Relaxed surfaces of SrVO3 (Pm-3m)

Miller indices refer to the conventional cell with roughly a = 3.8 Å. A slab's termination, or an adsorbate's site, needn't be the most stable one. Unless it was free, the lattice is the bulk crystal's, which may come from another functional.

A (211) slab (21 O, 7 Sr and 7 V atoms, net moment 7 μB), relaxed in r2SCAN with the first 13 atoms held:
35
Lattice="5.4316 0 0 0 6.6524 0 0 0 26.3758" pbc="T T F"
V 2.716 0 11.62
O 0 3.326 11.62
Sr 2.716 3.326 11.62
O 1.358 5.544 12.404
O 4.074 5.544 12.404
Sr 0 1.109 13.188
O 2.716 1.109 13.188
V 0 4.435 13.188
O 1.358 3.326 13.972
O 4.074 3.326 13.972
V 2.716 2.217 14.756
O 0 5.544 14.756
Sr 2.716 5.544 14.756
O 2.715 5.347 7.299
O 0 0.924 8.539
Sr 2.715 0.966 8.461
V 2.716 4.345 8.622
O 1.354 3.315 9.023
O 4.079 3.315 9.023
V 0 2.054 9.858
O 2.716 5.501 9.964
Sr 0 5.507 10.187
O 1.38 1.098 10.77
O 4.051 1.098 10.77
O 1.38 1.12 15.605
O 4.051 1.119 15.606
Sr 0 3.363 16.189
O 2.716 3.369 16.412
V 0 0.164 16.518
O 1.354 5.555 17.353
O 4.079 5.555 17.353
O 0 1.294 17.837
V 2.716 4.525 17.754
Sr 2.715 1.252 17.915
O 2.715 3.523 19.077

A (211) slab (21 O, 7 Sr and 7 V atoms, net moment 5 μB), relaxed in r2SCAN with the first 15 atoms held:
35
Lattice="5.4316 0 0 0 6.6524 0 0 0 25.5918" pbc="T T F"
V 0 2.217 10.836
Sr 0 5.544 10.836
O 2.716 5.544 10.836
O 1.358 1.109 11.62
O 4.074 1.109 11.62
V 2.716 0 12.404
O 0 3.326 12.404
Sr 2.716 3.326 12.404
O 1.358 5.544 13.188
O 4.074 5.544 13.188
Sr 0 1.109 13.972
O 2.716 1.109 13.972
V 0 4.435 13.972
O 1.358 3.326 14.756
O 4.074 3.326 14.756
O 2.716 3.096 7.746
Sr 0 3.265 7.728
V 0 6.439 7.92
O 1.403 5.491 8.158
O 4.029 5.491 8.158
O 0 1.156 9.015
V 2.716 4.243 9.092
Sr 2.716 1.093 9.413
O 1.327 3.319 9.976
O 4.105 3.319 9.976
O 0 5.585 15.51
Sr 2.716 5.539 15.631
V 2.716 2.203 15.769
O 1.322 1.222 16.343
O 4.109 1.222 16.343
O 2.716 3.338 17.01
Sr 0 3.345 17.089
V 0 6.428 17.071
O 1.275 5.683 17.805
O 4.157 5.683 17.805

A (210) slab (36 O, 12 Sr and 12 V atoms, net moment 12 μB), relaxed in r2SCAN with the first 24 atoms held:
60
Lattice="7.6815 0 0 0 8.5882 0 0 0 25.7058" pbc="T T F"
O 0 0 11.135
O 3.841 0 11.135
Sr 1.92 4.294 11.135
Sr 5.761 4.294 11.135
O 0 2.576 11.994
O 3.841 2.576 11.994
V 0 6.871 11.994
O 1.92 6.871 11.994
V 3.841 6.871 11.994
O 5.761 6.871 11.994
Sr 1.92 0.859 12.853
Sr 5.761 0.859 12.853
O 0 5.153 12.853
O 3.841 5.153 12.853
V 0 3.435 13.712
O 1.92 3.435 13.712
V 3.841 3.435 13.712
O 5.761 3.435 13.712
O 0 7.729 13.712
O 3.841 7.729 13.712
O 0 1.718 14.571
O 3.841 1.718 14.571
Sr 1.92 6.012 14.571
Sr 5.761 6.012 14.571
O 3.266 4.548 7.078
O 0.949 6.119 7.706
Sr 2.103 2.465 7.808
O 5.849 5.546 8.119
V 4.099 4.963 8.452
O 0.138 0.888 8.641
V 7.545 5.277 8.598
O 3.73 0.847 8.659
O 0.281 3.649 9.048
Sr 5.695 7.967 9.383
O 3.773 3.51 9.458
Sr 1.921 7.813 9.472
O 3.761 6.122 9.873
V 0.01 1.629 10.229
O 7.628 6.044 10.164
V 3.871 1.688 10.271
O 1.921 1.797 10.327
O 5.785 1.77 10.297
V 0.03 0.03 15.435
O 1.945 8.535 15.409
O 5.762 8.509 15.379
V 3.851 0.089 15.477
O 3.787 4.262 15.542
O 7.602 4.184 15.832
Sr 5.762 2.493 16.234
O 7.614 6.796 16.248
Sr 1.854 2.339 16.323
O 4.122 6.657 16.657
O 7.571 0.87 17.047
O 3.979 0.83 17.065
V 3.704 5.029 17.107
V 0.258 5.342 17.254
O 2.008 4.76 17.587
Sr 5.944 7.84 17.898
O 4.789 4.187 18
O 7.106 5.757 18.628

A (110) slab (12 O, 4 Sr and 4 V atoms, net moment 4 μB), relaxed in r2SCAN with the first 8 atoms held:
20
Lattice="3.8407 0 0 0 5.4316 0 0 0 26.2633" pbc="T T F"
V 0 0 11.774
O 1.92 0 11.774
Sr 1.92 2.716 11.774
O 0 1.358 13.132
O 0 4.074 13.132
Sr 1.92 0 14.49
V 0 2.716 14.49
O 1.92 2.716 14.49
O 0 4.123 7.908
O 1.92 2.58 9.005
Sr 1.92 0.004 9.084
V 0 2.901 9.067
O 0 1.214 10.198
O 0 3.956 10.514
O 0 1.24 15.749
O 0 3.929 16.065
V 0 0.185 17.196
Sr 1.92 2.72 17.179
O 1.92 5.296 17.258
O 0 1.407 18.355

A (100) slab (9 O, 3 Sr and 3 V atoms, net moment 3 μB), relaxed in r2SCAN with the first 5 atoms held:
15
Lattice="3.8407 0 0 0 3.8407 0 0 0 25.0019" pbc="T T F"
O 0 0 11.541
Sr 1.92 1.92 11.541
V 0 0 13.461
O 1.92 0 13.461
O 0 1.92 13.461
O 0 0 7.668
Sr 1.92 1.92 7.852
V 0 0 9.575
O 1.92 0 9.599
O 0 1.92 9.599
O 0 0 15.389
Sr 1.92 1.92 15.475
V 0 0 17.22
O 1.92 0 17.309
O 0 1.92 17.309
